Relaxed crystal structures

SnCF8 (P-42m), relaxed in r2SCAN+rVV10:
{"group": "P-42m", "cell": {"a": 3.545, "c": 9.153}, "sites": [["Sn", "1a", 0, 0, 0], ["C", "1b", 0.5, 0.5, 0.5], ["F", "4m", 0, 0.5, 0.126], ["F", "4n", 0.2879, 0.2879, 0.4142]]}

SnCF8 (P-42m), relaxed in r2SCAN+rVV10:
{"group": "P-42m", "cell": {"a": 4.094, "c": 9.321}, "sites": [["Sn", "1a", 0, 0, 0], ["C", "1b", 0.5, 0.5, 0.5], ["F", "2e", 0.5, 0, 0], ["F", "2g", 0, 0, 0.2005], ["F", "4n", 0.3137, 0.3137, 0.4177]]}

SnCF8 (P-421m), relaxed in r2SCAN+rVV10:
{"group": "P-42_1m", "cell": {"a": 4.069, "c": 61.141}, "sites": [["Sn", "2c", 0, 0.5, 0.0314], ["Sn", "2c", 0.5, 0, 0.0941], ["Sn", "2c", 0, 0.5, 0.1568], ["Sn", "2c", 0.5, 0, 0.2194], ["F", "4d", 0, 0, 0.0314], ["F", "4d", 0, 0, 0.0941], ["F", "4d", 0, 0, 0.1568], ["F", "4d", 0, 0, 0.2198], ["F", "2c", 0, 0.5, 0.0005], ["F", "2c", 0, 0.5, 0.0622], ["F", "2c", 0.5, 0, 0.0632], ["F", "2c", 0.5, 0, 0.125], ["F", "2c", 0, 0.5, 0.1259], ["F", "2c", 0, 0.5, 0.1877], ["F", "2c", 0.5, 0, 0.1885], ["F", "2c", 0.5, 0, 0.25], ["C", "2c", 0, 0.5, 0.2957], ["C", "2c", 0.5, 0, 0.3541], ["C", "2c", 0, 0.5, 0.4124], ["C", "2c", 0.5, 0, 0.4708], ["F", "4e", 0.1878, 0.6878, 0.3082], ["F", "4e", 0.1874, 0.3126, 0.2831], ["F", "4e", 0.6878, 0.1878, 0.3666], ["F", "4e", 0.6878, 0.8122, 0.3416], ["F", "4e", 0.1878, 0.6878, 0.425], ["F", "4e", 0.1878, 0.3122, 0.3999], ["F", "4e", 0.6878, 0.1878, 0.4833], ["F", "4e", 0.6878, 0.8122, 0.4583]]}

SnCF8 (P31m), relaxed in r2SCAN+rVV10:
{"group": "P31m", "cell": {"a": 11.686, "c": 4.039}, "sites": [["Sn", "3c", 0.1988, 0, 0], ["F", "3c", 0.171, 0, 0.5002], ["F", "3c", 0.8694, 0, 0.0001], ["F", "6d", 0.3703, 0.1468, 0.0017], ["C", "3c", 0.5379, 0, 0.3431], ["F", "3c", 0.4465, 0, 0.5403], ["F", "3c", 0.6322, 0, 0.5277], ["F", "6d", 0.5895, 0.1068, 0.1573]]}

SnCF8 (Pc), relaxed in r2SCAN+rVV10:
{"group": "Pc", "cell": {"a": 9.203, "b": 5.088, "c": 5.815, "beta": 98.8}, "sites": [["Sn", "2a", 0, 0.2505, 0], ["F", "2a", 0.0797, 0.5001, 0.2693], ["F", "2a", 0.921, 1.0001, 0.231], ["F", "2a", 0.175, 0.0559, 0.0424], ["F", "2a", 0.8258, 0.4475, 0.9579], ["C", "2a", 0.486, 0.7431, 0.1173], ["F", "2a", 0.5766, 0.9478, 0.1397], ["F", "2a", 0.5646, 0.5248, 0.1357], ["F", "2a", 0.4015, 0.7501, 0.2817], ["F", "2a", 0.4015, 0.7513, 0.9121]]}

SnCF8 (Cm), relaxed in r2SCAN+rVV10:
{"group": "Cm", "cell": {"a": 5.769, "b": 5.75, "c": 31.392, "beta": 91.7}, "sites": [["Sn", "2a", 0, 0, 0], ["Sn", "2a", 0.0393, 0, 0.2443], ["Sn", "2a", 0.4804, 0, 0.8781], ["Sn", "2a", 0.5197, 0, 0.1223], ["C", "2a", 0.0816, 0, 0.5063], ["C", "2a", 0.1171, 0, 0.7337], ["C", "2a", 0.5632, 0, 0.3926], ["C", "2a", 0.6001, 0, 0.6199], ["F", "2a", 0.0097, 0, 0.0602], ["F", "2a", 0.0296, 0, 0.1841], ["F", "2a", 0.0489, 0, 0.3038], ["F", "2a", 0.265, 0, 0.4819], ["F", "2a", 0.3029, 0, 0.7099], ["F", "2a", 0.3722, 0, 0.3681], ["F", "2a", 0.4089, 0, 0.5956], ["F", "2a", 0.4713, 0, 0.8185], ["F", "2a", 0.4901, 0, 0.9382], ["F", "2a", 0.51, 0, 0.0621], ["F", "2a", 0.5294, 0, 0.1825], ["F", "2a", 0.7461, 0, 0.3681], ["F", "2a", 0.7835, 0, 0.5956], ["F", "2a", 0.8904, 0, 0.4819], ["F", "2a", 0.9281, 0, 0.7087], ["F", "2a", 0.9903, 0, 0.9398], ["F", "4b", 0.0672, 0.3121, 0.4169], ["F", "4b", 0.0856, 0.188, 0.5307], ["F", "4b", 0.1039, 0.312, 0.6443], ["F", "4b", 0.1181, 0.1878, 0.7581], ["F", "4b", 0.2303, 0.2499, 0.8773], ["F", "4b", 0.25, 0.25, 0], ["F", "4b", 0.2697, 0.25, 0.1223], ["F", "4b", 0.2894, 0.25, 0.245]]}

SnCF8 (Pc), relaxed in r2SCAN:
{"group": "Pc", "cell": {"a": 9.631, "b": 5.302, "c": 5.851, "beta": 98.01}, "sites": [["Sn", "2a", 0, 0.2499, 0], ["F", "2a", 0.0636, 0.4999, 0.2647], ["F", "2a", 0.9365, -0.0001, 0.2353], ["F", "2a", 0.1764, 0.0946, 0.0404], ["F", "2a", 0.8234, 0.4044, 0.9596], ["C", "2a", 0.4825, 0.7467, 0.1106], ["F", "2a", 0.5659, 0.9468, 0.1298], ["F", "2a", 0.5602, 0.5404, 0.1276], ["F", "2a", 0.402, 0.75, 0.2762], ["F", "2a", 0.4015, 0.7509, 0.9084]]}

SnCF8 (P21/c), relaxed in r2SCAN+rVV10:
{"group": "P2_1/c", "cell": {"a": 30.97, "b": 4.075, "c": 8.139, "beta": 97.35}, "sites": [["Sn", "4e", 0.0625, 0.2498, 0.4054], ["Sn", "4e", 0.187, 0.7403, 0.216], ["C", "4e", 0.326, 0.1742, 0.5448], ["C", "4e", 0.4423, 0.6854, 0.3494], ["F", "4e", 0.001, 0.2496, 0.3755], ["F", "4e", 0.0624, 0.2484, 0.1554], ["F", "4e", 0.0624, 0.7498, 0.4054], ["F", "4e", 0.124, 0.2499, 0.4353], ["F", "4e", 0.1255, 0.7435, 0.1861], ["F", "4e", 0.1877, 0.2402, 0.2163], ["F", "4e", 0.1878, 0.7499, 0.9664], ["F", "4e", 0.2478, 0.7295, 0.2457], ["F", "4e", 0.2891, 0.1595, 1.0471], ["F", "4e", 0.3224, 0.5152, 0.9121], ["F", "4e", 0.3333, 0.5085, 0.1798], ["F", "4e", 0.3587, 0.1183, 1.0404], ["F", "4e", 0.4084, 0.6252, 0.8645], ["F", "4e", 0.4336, 0.0018, 0.7162], ["F", "4e", 0.4506, 0.0029, 0.9823], ["F", "4e", 0.4768, 0.6296, 0.8344]]}
